Relaxed structures from a DFT study of an adatom of W on the S face on free-standing monolayer WSSe (Janus 2H)

They can include metastable forms and reference structures, such as a clean host or a free molecule. Learned potentials proposed many of the starting structures, and made any amorphous part.

A slab (S36Se36W37, charge +2), relaxed in r2SCAN+rVV10:
109
Lattice="19.4011 0 0 -9.7005 16.8018 0 0 0 19" pbc="T T F"
Se 0.023 1.921 7.199
Se 9.682 1.863 7.221
Se 12.923 1.864 7.204
Se 16.16 1.86 7.207
Se 4.843 4.644 7.241
Se -1.619 4.679 7.196
Se 1.63 4.665 7.228
Se 8.072 4.652 7.221
Se 11.305 4.659 7.199
Se 14.543 4.664 7.191
Se -3.232 7.467 7.186
Se 0.008 7.471 7.196
Se 3.241 7.464 7.214
Se 6.467 7.457 7.215
Se 9.693 7.458 7.204
Se 12.928 7.461 7.191
Se -4.84 10.259 7.196
Se -1.609 10.272 7.196
Se 1.625 10.272 7.203
Se 4.859 10.267 7.214
Se 8.095 10.262 7.225
Se 11.309 10.263 7.207
Se -6.408 13.06 7.199
Se -3.228 13.079 7.228
Se 0.001 13.075 7.214
Se 3.238 13.075 7.214
Se 6.465 13.066 7.225
Se 9.68 13.052 7.214
Se -1.64 15.872 7.24
Se 1.608 15.872 7.215
Se 4.851 15.88 7.225
Se 8.06 15.858 7.214
Se 6.442 1.852 7.261
Se -8.064 15.879 7.32
Se 3.22 1.784 7.37
Se -4.928 15.897 7.37
W 9.7 0 8.924
W 12.925 0.006 8.916
W 16.162 0.017 8.928
W 19.329 0.038 8.89
W 8.079 2.797 8.936
W 11.312 2.8 8.908
W 14.541 2.804 8.901
W 17.771 2.812 8.899
W -0.003 5.612 8.904
W 3.234 5.609 8.93
W 6.467 5.599 8.924
W 9.698 5.595 8.908
W 12.927 5.596 8.892
W 16.16 5.605 8.89
W -1.616 8.401 8.89
W 1.62 8.406 8.903
W 4.856 8.401 8.914
W 8.085 8.389 8.916
W 11.316 8.389 8.901
W 14.551 8.391 8.89
W -3.225 11.191 8.903
W 0.006 11.2 8.903
W 3.239 11.204 8.909
W 6.474 11.201 8.922
W 9.713 11.187 8.928
W 12.938 11.183 8.899
W 11.315 13.919 8.89
W -1.608 13.996 8.93
W 1.62 14.006 8.914
W 4.854 14.007 8.922
W 8.07 13.993 8.935
W 6.483 0.002 8.977
W 1.595 2.832 8.965
W 4.861 2.812 8.977
W -4.833 13.965 8.965
W -6.552 16.752 9.172
S 12.928 1.876 10.44
S 16.152 1.894 10.439
S -1.631 4.681 10.428
S 11.319 4.667 10.435
S 14.544 4.674 10.424
S -3.234 7.466 10.421
S -0.005 7.478 10.43
S 3.232 7.484 10.446
S 6.469 7.467 10.45
S 9.706 7.457 10.44
S 12.937 7.457 10.424
S -4.844 10.247 10.428
S 8.087 10.25 10.448
S 11.333 10.24 10.439
S -1.609 10.257 10.43
S 1.62 10.269 10.436
S 4.852 10.267 10.444
S 0.014 13.057 10.446
S 3.234 13.069 10.444
S 1.618 15.869 10.45
S 4.837 15.879 10.448
S -0.037 1.899 10.45
S 6.484 1.876 10.502
S 9.709 1.869 10.454
S 3.222 1.971 10.516
S 1.6 4.713 10.466
S 4.855 4.699 10.475
S 8.091 4.672 10.454
S -6.457 13.019 10.45
S -3.202 13.03 10.466
S 6.45 13.058 10.461
S 9.654 13.067 10.547
S -4.764 15.805 10.516
S 8.06 15.828 10.547
S -1.586 15.856 10.475
W 10.45 15.367 10.821
S -7.311 16.312 11.814

A slab (S36Se36W37), relaxed in r2SCAN+rVV10:
109
Lattice="19.4011 0 0 -9.7005 16.8018 0 0 0 19" pbc="T T F"
Se 0 2.09 7.518
Se 6.485 1.893 7.744
Se 9.701 1.9 7.735
Se 12.917 1.893 7.744
Se 0.001 13.03 7.74
Se -1.595 15.854 7.717
Se 1.597 15.854 7.717
Se 3.278 1.835 7.77
Se 16.124 1.835 7.769
Se -1.646 4.671 7.781
Se 1.647 4.671 7.781
Se 4.869 4.691 7.785
Se 8.095 4.718 7.786
Se 11.308 4.719 7.786
Se 14.533 4.691 7.785
Se 0.001 7.443 7.783
Se -3.247 7.463 7.801
Se 3.248 7.463 7.801
Se 6.496 7.513 7.835
Se 12.907 7.513 7.835
Se -1.62 10.234 7.78
Se 1.621 10.234 7.78
Se -4.866 10.26 7.834
Se 4.867 10.26 7.834
Se -3.222 13.035 7.773
Se 3.223 13.035 7.774
Se -7.92 15.785 7.8
Se -4.795 15.846 7.794
Se 4.797 15.846 7.793
Se 7.924 15.785 7.801
Se 9.701 7.536 7.857
Se 8.133 10.351 7.927
Se 11.269 10.351 7.926
Se -6.457 13.051 7.881
Se 6.459 13.051 7.881
Se 9.701 13.227 8.107
W 0.003 0.116 9.034
W 6.539 0.01 9.434
W 9.701 0.007 9.416
W 12.863 0.01 9.434
W 1.625 2.745 9.417
W 17.777 2.745 9.417
W -1.59 13.989 9.439
W 1.591 13.989 9.439
W 4.874 2.81 9.463
W 8.095 2.821 9.451
W 11.307 2.821 9.45
W 14.528 2.81 9.463
W 0.001 5.57 9.471
W 3.246 5.593 9.492
W 6.478 5.617 9.5
W 9.701 5.628 9.508
W 12.925 5.617 9.5
W 16.156 5.593 9.492
W -4.84 8.39 9.523
W -1.611 8.375 9.488
W 1.612 8.375 9.488
W 4.841 8.39 9.523
W -3.205 11.183 9.494
W 0.001 11.178 9.464
W 3.206 11.183 9.494
W -4.771 13.972 9.517
W 4.773 13.972 9.517
W -6.359 16.791 9.535
W 6.36 16.792 9.533
W 8.086 8.436 9.572
W 11.316 8.436 9.572
W -6.432 11.192 9.58
W 6.433 11.193 9.581
W 9.701 11.279 9.672
W -7.852 14.054 9.743
W 7.852 14.053 9.744
S 0 1.617 10.88
S 3.257 1.886 10.991
S 6.499 1.873 10.978
S 9.701 1.866 10.966
S 12.903 1.873 10.978
S 16.145 1.886 10.99
S -1.611 4.6 10.979
S 1.613 4.6 10.979
S 4.863 4.659 11.016
S 8.09 4.663 11.016
S 11.312 4.663 11.016
S 14.54 4.658 11.016
S -3.213 7.442 11.034
S 0.001 7.427 11.015
S 3.214 7.442 11.034
S -1.592 10.244 11.014
S 1.593 10.244 11.014
S -3.144 13.052 11.019
S 0.001 13.056 10.98
S 3.145 13.052 11.019
S -4.669 15.878 11.003
S -1.569 15.867 10.961
S 1.571 15.867 10.961
S 4.672 15.879 11.002
S 6.455 7.461 11.06
S 9.701 7.468 11.081
S 12.947 7.461 11.06
S -4.788 10.238 11.062
S 4.788 10.238 11.062
S 8.061 10.289 11.137
S 11.341 10.289 11.137
S -6.27 12.988 11.146
S 6.27 12.987 11.148
W 9.702 15.797 11.083
S 9.701 13.264 11.251
S -7.424 15.707 11.482
S 7.427 15.707 11.479

A slab (S36Se36W37, net moment 2 μB), relaxed in r2SCAN+rVV10:
109
Lattice="19.4011 0 0 -9.7005 16.8018 0 0 0 19" pbc="T T F"
Se 0 2.104 7.509
Se 6.477 1.89 7.734
Se 9.701 1.895 7.724
Se 12.925 1.89 7.734
Se 0.001 13.036 7.73
Se -1.6 15.855 7.706
Se 1.602 15.855 7.706
Se 3.268 1.833 7.762
Se 16.134 1.833 7.762
Se -1.644 4.682 7.771
Se 1.645 4.682 7.771
Se 4.864 4.687 7.773
Se 8.092 4.71 7.771
Se 11.31 4.71 7.771
Se 14.538 4.687 7.773
Se -3.246 7.468 7.787
Se 0.001 7.453 7.771
Se 3.247 7.468 7.787
Se 6.491 7.505 7.817
Se 9.701 7.523 7.835
Se 12.911 7.505 7.817
Se -1.621 10.242 7.767
Se 1.622 10.242 7.767
Se -4.867 10.263 7.816
Se 4.868 10.263 7.816
Se -3.229 13.04 7.761
Se 3.23 13.04 7.761
Se -7.957 15.785 7.788
Se -4.814 15.849 7.784
Se 4.815 15.849 7.784
Se 7.958 15.785 7.788
Se 8.126 10.331 7.895
Se 11.276 10.331 7.895
Se -6.465 13.053 7.856
Se 6.466 13.053 7.856
Se 9.701 13.178 8.042
W 0.001 0.153 9.06
W 6.53 0.008 9.423
W 9.701 0.005 9.406
W 12.872 0.008 9.423
W 1.621 2.762 9.412
W 8.093 2.816 9.438
W 11.309 2.816 9.438
W 17.781 2.763 9.412
W -1.595 13.993 9.428
W 1.596 13.993 9.428
W 4.867 2.807 9.454
W 14.535 2.808 9.454
W 0.001 5.584 9.461
W 3.246 5.6 9.48
W 6.475 5.612 9.485
W 9.701 5.619 9.491
W 12.927 5.612 9.485
W 16.156 5.6 9.48
W -4.842 8.393 9.506
W -1.612 8.384 9.476
W 1.613 8.384 9.476
W 4.843 8.393 9.506
W 8.085 8.426 9.549
W 11.317 8.426 9.549
W -3.211 11.187 9.479
W 0.001 11.184 9.453
W 3.212 11.187 9.48
W -4.788 13.976 9.499
W 4.79 13.976 9.499
W -6.387 16.78 9.523
W 6.388 16.78 9.523
W -6.44 11.193 9.557
W 6.441 11.193 9.557
W 9.701 11.252 9.643
W -7.904 14.024 9.687
W 7.905 14.024 9.687
S 0 1.69 10.898
S 3.247 1.882 10.978
S 6.494 1.87 10.967
S 9.701 1.863 10.954
S 12.908 1.87 10.967
S 16.155 1.882 10.978
S -1.613 4.619 10.971
S 1.614 4.619 10.971
S 4.86 4.658 11.003
S 8.089 4.659 11.001
S 11.313 4.659 11.001
S 14.542 4.658 11.003
S 0.001 7.439 11.004
S -3.217 7.451 11.02
S 3.218 7.451 11.02
S 6.456 7.458 11.042
S 12.946 7.458 11.042
S -4.797 10.244 11.043
S 4.798 10.244 11.044
S -1.595 10.252 11.001
S 1.596 10.252 11.001
S -3.159 13.057 11.003
S 0.001 13.062 10.968
S 3.161 13.057 11.003
S -4.687 15.877 10.987
S -1.575 15.868 10.951
S 1.576 15.868 10.951
S 4.689 15.877 10.987
S 9.701 7.461 11.059
S 8.06 10.275 11.113
S 11.342 10.275 11.113
S -6.306 12.998 11.117
S 6.307 12.998 11.118
W 9.701 15.905 11.124
S 9.701 13.214 11.198
S -7.442 15.691 11.491
S 7.444 15.691 11.491

A slab (S36Se36W37, net moment 6 μB), relaxed in r2SCAN+rVV10:
109
Lattice="19.4011 0 0 -9.7005 16.8018 0 0 0 19" pbc="T T F"
Se 3.232 1.866 7.146
Se 6.465 1.867 7.13
Se 9.701 1.867 7.124
Se 12.937 1.867 7.13
Se 16.169 1.866 7.146
Se -1.617 4.661 7.141
Se 1.618 4.661 7.141
Se 4.85 4.665 7.13
Se 8.084 4.667 7.124
Se 11.318 4.667 7.124
Se 14.552 4.665 7.13
Se -3.233 7.466 7.126
Se 0 7.463 7.13
Se 3.234 7.466 7.126
Se 6.468 7.467 7.124
Se 9.701 7.468 7.124
Se 12.934 7.467 7.124
Se -4.851 10.268 7.126
Se -1.617 10.267 7.124
Se 1.618 10.267 7.124
Se 4.852 10.268 7.126
Se 8.086 10.269 7.13
Se 11.316 10.269 7.13
Se -6.472 13.07 7.141
Se -3.237 13.07 7.13
Se 0 13.068 7.124
Se 3.238 13.07 7.129
Se 6.473 13.071 7.14
Se 9.701 13.07 7.146
Se -4.855 15.872 7.141
Se -1.618 15.869 7.126
Se 1.618 15.869 7.126
Se 4.856 15.872 7.141
Se 0 1.85 7.188
Se -8.098 15.876 7.188
Se 8.098 15.876 7.188
W 6.473 0.001 8.83
W 9.701 0 8.823
W 12.928 0.001 8.83
W 4.858 2.804 8.834
W 8.086 2.801 8.824
W 11.316 2.801 8.824
W 14.544 2.804 8.834
W -3.237 5.605 8.83
W 0 5.603 8.836
W 3.238 5.605 8.83
W 6.469 5.602 8.824
W 9.701 5.6 8.821
W 12.933 5.602 8.824
W -4.85 8.4 8.823
W -1.617 8.402 8.824
W 1.618 8.402 8.824
W 4.851 8.401 8.823
W 8.084 8.399 8.824
W 11.318 8.399 8.824
W -6.464 11.195 8.83
W -3.232 11.2 8.824
W 0 11.201 8.822
W 3.233 11.2 8.824
W 6.465 11.195 8.83
W 9.701 11.192 8.834
W -4.848 14 8.836
W -1.615 14.001 8.824
W 1.616 14.001 8.824
W 4.849 14 8.836
W 0 0 8.893
W 3.251 0.006 8.854
W 16.15 0.006 8.854
W 1.631 2.812 8.854
W 17.77 2.812 8.854
W 8.081 13.983 8.854
W 11.321 13.983 8.854
S 0 1.945 10.442
S 3.252 1.877 10.38
S 6.477 1.87 10.36
S 9.701 1.867 10.353
S 12.924 1.87 10.36
S 16.149 1.877 10.38
S -1.624 4.689 10.372
S 1.625 4.689 10.372
S 4.858 4.674 10.36
S 8.086 4.668 10.352
S 11.315 4.668 10.352
S 14.544 4.674 10.36
S -3.235 7.473 10.356
S 0 7.475 10.357
S 3.236 7.474 10.356
S 6.468 7.467 10.353
S 9.701 7.465 10.352
S 12.934 7.467 10.353
S -4.845 10.263 10.356
S -1.615 10.268 10.353
S 1.616 10.268 10.353
S 4.846 10.263 10.356
S 8.082 10.258 10.36
S 11.32 10.258 10.36
S 9.701 13.046 10.38
S -6.451 13.05 10.372
S -3.227 13.064 10.357
S 0 13.066 10.353
S 3.228 13.064 10.357
S 6.452 13.05 10.372
S -8.016 15.829 10.442
S 8.017 15.829 10.442
S -4.827 15.864 10.372
S -1.61 15.866 10.356
S 1.611 15.867 10.356
S 4.828 15.864 10.372
W 0.001 0 11.876

A slab (S36Se36W37, net moment 4 μB), relaxed in r2SCAN+rVV10:
109
Lattice="19.4011 0 0 -9.7005 16.8018 0 0 0 19" pbc="T T F"
Se 8.08 4.653 7.346
Se 11.322 4.653 7.346
Se 6.463 7.449 7.325
Se 9.701 7.449 7.32
Se 12.939 7.449 7.325
Se -3.227 7.461 7.334
Se 3.228 7.461 7.334
Se -4.842 10.261 7.312
Se -1.613 10.27 7.323
Se 1.614 10.27 7.323
Se 4.843 10.261 7.313
Se 8.082 10.253 7.309
Se 11.32 10.253 7.309
Se -6.454 13.057 7.322
Se -3.231 13.078 7.33
Se 0.001 13.079 7.331
Se 3.232 13.078 7.33
Se 6.455 13.057 7.323
Se 9.701 13.054 7.311
Se -8.042 15.852 7.348
Se 8.043 15.852 7.349
Se 3.186 1.887 7.446
Se 6.446 1.871 7.377
Se 9.701 1.867 7.357
Se 12.955 1.871 7.376
Se 16.215 1.887 7.445
Se -1.603 4.643 7.423
Se 1.604 4.643 7.423
Se 4.841 4.647 7.369
Se 14.561 4.647 7.368
Se 0.001 7.456 7.353
Se -4.857 15.889 7.372
Se -1.62 15.88 7.351
Se 1.621 15.88 7.351
Se 4.858 15.889 7.372
Se 0 1.833 7.573
W 6.47 5.599 9.044
W 9.701 5.596 9.034
W 12.932 5.599 9.043
W -4.851 8.404 9.019
W -1.618 8.416 9.033
W 1.619 8.416 9.034
W 4.852 8.404 9.02
W 8.084 8.391 9.014
W 11.318 8.391 9.013
W -3.232 11.203 9.018
W 0.001 11.208 9.023
W 3.233 11.203 9.018
W 6.462 11.183 9.011
W 9.701 11.182 9.008
W 12.94 11.183 9.011
W -4.847 13.992 9.037
W -1.615 14.002 9.035
W 1.616 14.002 9.035
W 4.848 13.992 9.038
W 8.073 13.958 9.026
W 11.329 13.958 9.025
W 9.701 -0.001 9.052
W 4.851 2.803 9.099
W 8.084 2.799 9.057
W 11.318 2.799 9.057
W 14.55 2.803 9.099
W -3.247 5.628 9.063
W 0 5.637 9.099
W 3.248 5.628 9.063
W 9.702 16.632 9.057
W -6.457 16.796 9.096
W -3.226 16.8 9.066
W 3.227 16.8 9.066
W 6.459 16.797 9.096
W -1.621 2.851 9.203
W 1.621 2.851 9.204
S 9.701 7.47 10.55
S -4.848 10.266 10.547
S 4.85 10.266 10.547
S 8.084 10.254 10.539
S 11.318 10.254 10.539
S 9.701 13.027 10.548
S 6.484 1.863 10.603
S 9.701 1.865 10.585
S 12.918 1.863 10.603
S 4.866 4.691 10.598
S 8.089 4.674 10.575
S 11.313 4.674 10.575
S 14.536 4.691 10.598
S -1.661 4.785 10.639
S 1.661 4.785 10.639
S -3.245 7.507 10.569
S 0 7.524 10.588
S 3.246 7.507 10.569
S 6.471 7.477 10.554
S 12.931 7.477 10.554
S -1.618 10.284 10.555
S 1.619 10.284 10.555
S -6.456 13.027 10.554
S 6.457 13.028 10.554
S -3.229 13.058 10.56
S 0.001 13.065 10.562
S 3.231 13.058 10.56
S -8.018 15.774 10.628
S -4.825 15.841 10.593
S 4.827 15.842 10.594
S 8.022 15.776 10.628
S -1.607 15.856 10.582
S 1.609 15.857 10.582
S 3.258 1.855 10.658
S 16.144 1.855 10.658
S -0.001 2.432 11.071
W 0.004 0.29 11.691

A slab (S36Se36W37, charge +1, net moment 1 μB), relaxed in r2SCAN+rVV10:
109
Lattice="19.4011 0 0 -9.7005 16.8018 0 0 0 19" pbc="T T F"
Se 0 2.042 7.534
Se 3.273 1.84 7.737
Se 16.129 1.84 7.737
Se 6.484 1.895 7.702
Se 9.701 1.899 7.691
Se 12.919 1.895 7.702
Se 4.865 4.69 7.749
Se 8.093 4.717 7.742
Se 11.309 4.717 7.742
Se 14.537 4.69 7.749
Se -1.62 10.232 7.743
Se 1.621 10.232 7.743
Se -3.225 13.036 7.73
Se 0.001 13.03 7.701
Se 3.226 13.036 7.73
Se -7.923 15.791 7.735
Se 7.925 15.791 7.735
Se -4.798 15.851 7.747
Se -1.596 15.854 7.673
Se 1.597 15.854 7.673
Se 4.799 15.851 7.747
Se -1.639 4.657 7.759
Se 1.64 4.657 7.759
Se 0 7.436 7.755
Se -3.245 7.458 7.767
Se 3.246 7.458 7.767
Se 6.493 7.509 7.792
Se 9.701 7.531 7.81
Se 12.909 7.509 7.792
Se -4.867 10.261 7.79
Se 4.868 10.261 7.79
Se -6.464 13.057 7.832
Se 6.465 13.057 7.832
Se 8.131 10.341 7.871
Se 11.271 10.341 7.872
Se 9.701 13.195 8.029
W 0.001 0.051 9.026
W 6.538 0.012 9.391
W 9.701 0.007 9.374
W 12.864 0.012 9.391
W 1.634 2.734 9.406
W 17.768 2.734 9.406
W 4.877 2.808 9.429
W 8.096 2.821 9.408
W 11.306 2.821 9.408
W 14.525 2.807 9.429
W 0 5.564 9.45
W 0 11.179 9.427
W -1.594 13.992 9.398
W 1.595 13.992 9.398
W 3.245 5.587 9.461
W 6.478 5.615 9.46
W 9.701 5.626 9.464
W 12.924 5.615 9.46
W 16.157 5.587 9.461
W -4.844 8.392 9.483
W -1.612 8.375 9.455
W 1.613 8.375 9.455
W 4.845 8.392 9.483
W 8.087 8.433 9.526
W 11.315 8.433 9.526
W -6.444 11.197 9.53
W -3.211 11.186 9.453
W 3.212 11.186 9.453
W 6.445 11.197 9.53
W -4.782 13.982 9.467
W 4.783 13.982 9.467
W -6.37 16.791 9.49
W 6.371 16.791 9.489
W 9.701 11.266 9.619
W -7.9 14.071 9.66
W 7.901 14.071 9.66
S 0.001 1.607 10.86
S 6.504 1.871 10.939
S 9.701 1.865 10.925
S 12.898 1.871 10.939
S 0 13.061 10.939
S -1.571 15.869 10.92
S 1.572 15.869 10.92
S 3.271 1.878 10.962
S 16.131 1.878 10.962
S -1.615 4.598 10.958
S 1.616 4.598 10.957
S 4.867 4.657 10.981
S 8.092 4.661 10.975
S 11.311 4.661 10.975
S 14.535 4.657 10.981
S -3.219 7.444 10.998
S 0 7.429 10.984
S 3.22 7.444 10.998
S 6.459 7.461 11.019
S 9.701 7.465 11.036
S 12.943 7.461 11.019
S -4.8 10.247 11.017
S -1.596 10.249 10.977
S 1.597 10.249 10.977
S 4.801 10.247 11.017
S -3.158 13.058 10.975
S 3.159 13.058 10.975
S -4.674 15.882 10.957
S 4.676 15.882 10.957
S 8.064 10.287 11.089
S 11.338 10.287 11.089
S -6.311 13.012 11.077
S 6.312 13.012 11.077
W 9.701 15.818 11.137
S 9.701 13.265 11.207
S -7.423 15.724 11.466
S 7.424 15.724 11.466

A slab (S36Se36W37, charge +1, net moment 5 μB), relaxed in r2SCAN+rVV10:
109
Lattice="19.4011 0 0 -9.7005 16.8018 0 0 0 19" pbc="T T F"
Se 3.234 1.866 7.225
Se 6.464 1.868 7.204
Se 9.701 1.868 7.193
Se 12.937 1.868 7.203
Se 16.167 1.866 7.224
Se -1.617 4.661 7.216
Se 1.618 4.66 7.217
Se 4.851 4.663 7.204
Se 8.084 4.666 7.193
Se 11.317 4.667 7.192
Se 14.551 4.663 7.203
Se -3.234 7.465 7.194
Se 0 7.461 7.2
Se 3.235 7.465 7.195
Se 6.469 7.466 7.193
Se 9.701 7.467 7.192
Se 12.933 7.466 7.192
Se -4.852 10.267 7.194
Se -1.617 10.267 7.191
Se 1.618 10.267 7.191
Se 4.853 10.268 7.195
Se 8.087 10.268 7.203
Se 11.315 10.268 7.203
Se -6.472 13.07 7.216
Se -3.238 13.071 7.2
Se 0 13.069 7.191
Se 3.239 13.071 7.199
Se 6.473 13.07 7.216
Se 9.701 13.066 7.223
Se -4.855 15.872 7.217
Se -1.618 15.87 7.195
Se 1.618 15.87 7.195
Se 4.856 15.872 7.216
Se 0 1.855 7.276
Se -8.094 15.874 7.275
Se 8.096 15.875 7.275
W 3.259 0.013 8.938
W 6.476 0.001 8.904
W 9.701 0.001 8.893
W 12.926 0.001 8.903
W 16.143 0.013 8.936
W 1.642 2.815 8.937
W 4.859 2.805 8.915
W 8.087 2.802 8.895
W 11.314 2.802 8.895
W 14.543 2.805 8.914
W 17.758 2.815 8.936
W -3.239 5.608 8.903
W 0 5.604 8.911
W 3.24 5.607 8.904
W 6.471 5.602 8.895
W 9.701 5.6 8.891
W 12.931 5.602 8.895
W -1.618 8.402 8.893
W 1.618 8.402 8.893
W 4.852 8.4 8.892
W 8.084 8.396 8.895
W 11.317 8.396 8.894
W 14.55 8.4 8.892
W -6.463 11.192 8.903
W -3.232 11.199 8.893
W 0 11.201 8.889
W 3.233 11.199 8.893
W 6.464 11.193 8.903
W 9.701 11.191 8.913
W -4.847 13.999 8.911
W -1.614 14.001 8.893
W 1.615 14.001 8.893
W 4.848 13.999 8.911
W 8.083 13.972 8.935
W 11.318 13.971 8.935
W 0.001 0.001 8.974
S 6.483 1.869 10.434
S 9.701 1.867 10.425
S 12.919 1.87 10.434
S -1.63 4.699 10.446
S 1.63 4.699 10.447
S 4.861 4.679 10.434
S 8.088 4.669 10.424
S 11.314 4.669 10.424
S 14.541 4.679 10.433
S -3.236 7.477 10.426
S 0 7.479 10.428
S 3.237 7.477 10.427
S 6.468 7.467 10.424
S 9.701 7.463 10.424
S 12.934 7.467 10.424
S -4.844 10.26 10.426
S -1.615 10.268 10.422
S 1.615 10.269 10.422
S 4.844 10.26 10.426
S 8.079 10.252 10.433
S 11.323 10.252 10.433
S -6.446 13.041 10.446
S 6.447 13.042 10.446
S -3.224 13.062 10.428
S 0 13.065 10.422
S 3.224 13.062 10.428
S -4.817 15.863 10.447
S -1.607 15.866 10.427
S 1.608 15.866 10.427
S 4.818 15.863 10.447
S 3.259 1.88 10.462
S 16.143 1.88 10.461
S -0.001 1.98 10.52
S 9.701 13.038 10.461
S -7.991 15.811 10.519
S 7.995 15.815 10.517
W 0.01 0.016 11.809

A slab (S36Se36W37, charge +1, net moment 3 μB), relaxed in r2SCAN+rVV10:
109
Lattice="19.4011 0 0 -9.7005 16.8018 0 0 0 19" pbc="T T F"
Se 9.701 7.452 7.345
Se -4.843 10.261 7.343
Se 4.844 10.261 7.343
Se 8.083 10.256 7.341
Se 11.319 10.256 7.341
Se 6.452 1.87 7.399
Se 9.701 1.868 7.378
Se 12.95 1.87 7.398
Se -1.605 4.647 7.45
Se 4.843 4.649 7.397
Se 14.559 4.649 7.397
Se 8.081 4.656 7.367
Se 11.322 4.656 7.367
Se -3.228 7.459 7.364
Se 0.001 7.456 7.384
Se 3.23 7.459 7.364
Se 6.465 7.452 7.35
Se 12.938 7.452 7.35
Se -1.614 10.269 7.352
Se 1.615 10.269 7.352
Se -6.457 13.058 7.363
Se -3.234 13.079 7.361
Se 0.001 13.077 7.359
Se 3.235 13.079 7.361
Se 6.459 13.058 7.363
Se 9.701 13.058 7.357
Se -8.038 15.853 7.397
Se -4.857 15.889 7.409
Se -1.619 15.879 7.376
Se 1.621 15.879 7.376
Se 4.859 15.889 7.409
Se 8.04 15.853 7.397
Se 3.195 1.887 7.474
Se 16.207 1.887 7.474
Se 1.607 4.646 7.45
Se 0 1.818 7.663
W 4.855 8.402 9.049
W 8.085 8.391 9.042
W 11.317 8.391 9.042
W 14.548 8.402 9.049
W -3.232 11.202 9.049
W 3.234 11.202 9.049
W 6.462 11.18 9.046
W 9.701 11.18 9.046
W 12.94 11.18 9.046
W 3.25 0.004 9.14
W 6.48 0.002 9.094
W 9.701 0 9.076
W 12.922 0.002 9.094
W 16.153 0.004 9.14
W 4.862 2.803 9.126
W 8.087 2.801 9.08
W 11.315 2.801 9.08
W 14.54 2.803 9.126
W -3.246 5.626 9.095
W 0.001 5.633 9.13
W 3.247 5.625 9.096
W 6.473 5.602 9.07
W 9.701 5.597 9.058
W 12.929 5.602 9.069
W -1.619 8.415 9.063
W 1.621 8.415 9.063
W 0.001 11.206 9.052
W -4.846 13.992 9.075
W -1.615 14.003 9.064
W 1.616 14.003 9.064
W 4.847 13.992 9.075
W 8.073 13.958 9.076
W 11.329 13.958 9.076
W 9.702 16.581 9.122
W -1.653 2.867 9.234
W 1.654 2.867 9.235
S 6.494 1.867 10.632
S 9.701 1.867 10.609
S 12.908 1.867 10.632
S 4.874 4.693 10.626
S 8.092 4.675 10.6
S 11.31 4.675 10.6
S 14.528 4.693 10.626
S -3.248 7.506 10.599
S 0.001 7.523 10.616
S 3.249 7.506 10.599
S 6.474 7.476 10.584
S 9.701 7.467 10.578
S 12.928 7.476 10.583
S 8.083 10.249 10.574
S 11.319 10.249 10.574
S -4.847 10.262 10.579
S -1.618 10.283 10.585
S 1.619 10.283 10.585
S 4.848 10.262 10.579
S -6.449 13.018 10.593
S 6.451 13.018 10.594
S 9.701 13.018 10.593
S -3.226 13.056 10.593
S 0.001 13.065 10.59
S 3.227 13.057 10.593
S -4.812 15.845 10.629
S 4.813 15.845 10.629
S -1.604 15.858 10.61
S 1.605 15.858 10.61
S 3.276 1.872 10.694
S 16.126 1.872 10.694
S -1.661 4.792 10.68
S 1.662 4.792 10.68
S -7.974 15.763 10.697
S 7.976 15.764 10.697
S 0 2.428 11.066
W 0.002 0.293 11.659

A slab (S36Se36W37, charge +2), relaxed in HSE06:
109
Lattice="19.3317 0 0 -9.6658 16.7417 0 0 0 19" pbc="T T F"
Se 0.024 1.913 7.214
Se 9.647 1.857 7.232
Se 12.876 1.857 7.215
Se 16.102 1.854 7.218
Se 1.624 4.648 7.238
Se 8.042 4.635 7.232
Se 11.264 4.643 7.209
Se 14.491 4.648 7.2
Se -1.612 4.663 7.206
Se -3.221 7.441 7.195
Se 0.008 7.445 7.204
Se 3.23 7.437 7.224
Se 6.444 7.431 7.225
Se 9.658 7.432 7.215
Se 12.882 7.435 7.2
Se -4.823 10.223 7.206
Se -1.603 10.236 7.204
Se 1.621 10.236 7.212
Se 4.843 10.231 7.225
Se 8.068 10.227 7.238
Se 11.268 10.227 7.218
Se -6.386 13.015 7.214
Se -3.217 13.033 7.238
Se 0.001 13.03 7.224
Se 3.227 13.03 7.225
Se 6.445 13.021 7.238
Se 9.649 13.005 7.229
Se 1.603 15.816 7.225
Se 4.836 15.825 7.238
Se 8.032 15.804 7.229
Se 6.417 1.845 7.274
Se 4.825 4.626 7.253
Se -8.033 15.824 7.34
Se -1.635 15.816 7.253
Se 3.207 1.775 7.386
Se -4.914 15.841 7.386
W 9.665 0 8.931
W 12.879 0.006 8.923
W 16.106 0.019 8.937
W 19.259 0.04 8.905
W 8.05 2.787 8.943
W 11.271 2.79 8.914
W 14.489 2.795 8.907
W 17.706 2.805 8.906
W -0.004 5.594 8.909
W 3.222 5.59 8.936
W 6.444 5.58 8.931
W 9.663 5.575 8.914
W 12.881 5.576 8.897
W 16.102 5.586 8.895
W -1.61 8.371 8.895
W 1.614 8.377 8.908
W 4.839 8.372 8.92
W 8.056 8.36 8.923
W 11.276 8.36 8.907
W 14.5 8.361 8.895
W 9.68 11.148 8.937
W 12.893 11.14 8.906
W -3.212 11.151 8.909
W 0.007 11.16 8.908
W 3.228 11.164 8.914
W 6.451 11.162 8.929
W -1.603 13.946 8.936
W 8.044 13.945 8.945
W 11.275 13.868 8.905
W 1.615 13.955 8.92
W 4.837 13.957 8.929
W 6.458 0.001 8.987
W 1.588 2.825 8.974
W 4.841 2.801 8.987
W -4.814 13.914 8.974
W -6.528 16.693 9.185
S 12.882 1.87 10.443
S 16.093 1.891 10.443
S -1.626 4.669 10.43
S 11.279 4.651 10.436
S 14.492 4.659 10.425
S -3.222 7.44 10.422
S 9.672 7.43 10.443
S 12.892 7.43 10.425
S -0.005 7.453 10.431
S 3.22 7.458 10.448
S -4.824 10.209 10.43
S -1.602 10.219 10.431
S 1.615 10.233 10.437
S 4.833 10.231 10.447
S 11.296 10.201 10.444
S 0.015 13.01 10.448
S 3.222 13.021 10.447
S -0.041 1.899 10.456
S 6.462 1.87 10.507
S 9.674 1.862 10.456
S 3.208 1.971 10.523
S 1.593 4.701 10.469
S 4.837 4.684 10.478
S 8.061 4.656 10.456
S 6.445 7.441 10.452
S 8.057 10.213 10.452
S -6.43 12.966 10.456
S -3.187 12.98 10.469
S 6.427 13.011 10.465
S -4.744 15.743 10.523
S -1.58 15.798 10.478
S 1.612 15.812 10.452
S 4.819 15.822 10.452
S 9.619 13.021 10.553
S 8.031 15.771 10.553
W 10.418 15.316 10.838
S -7.269 16.264 11.805
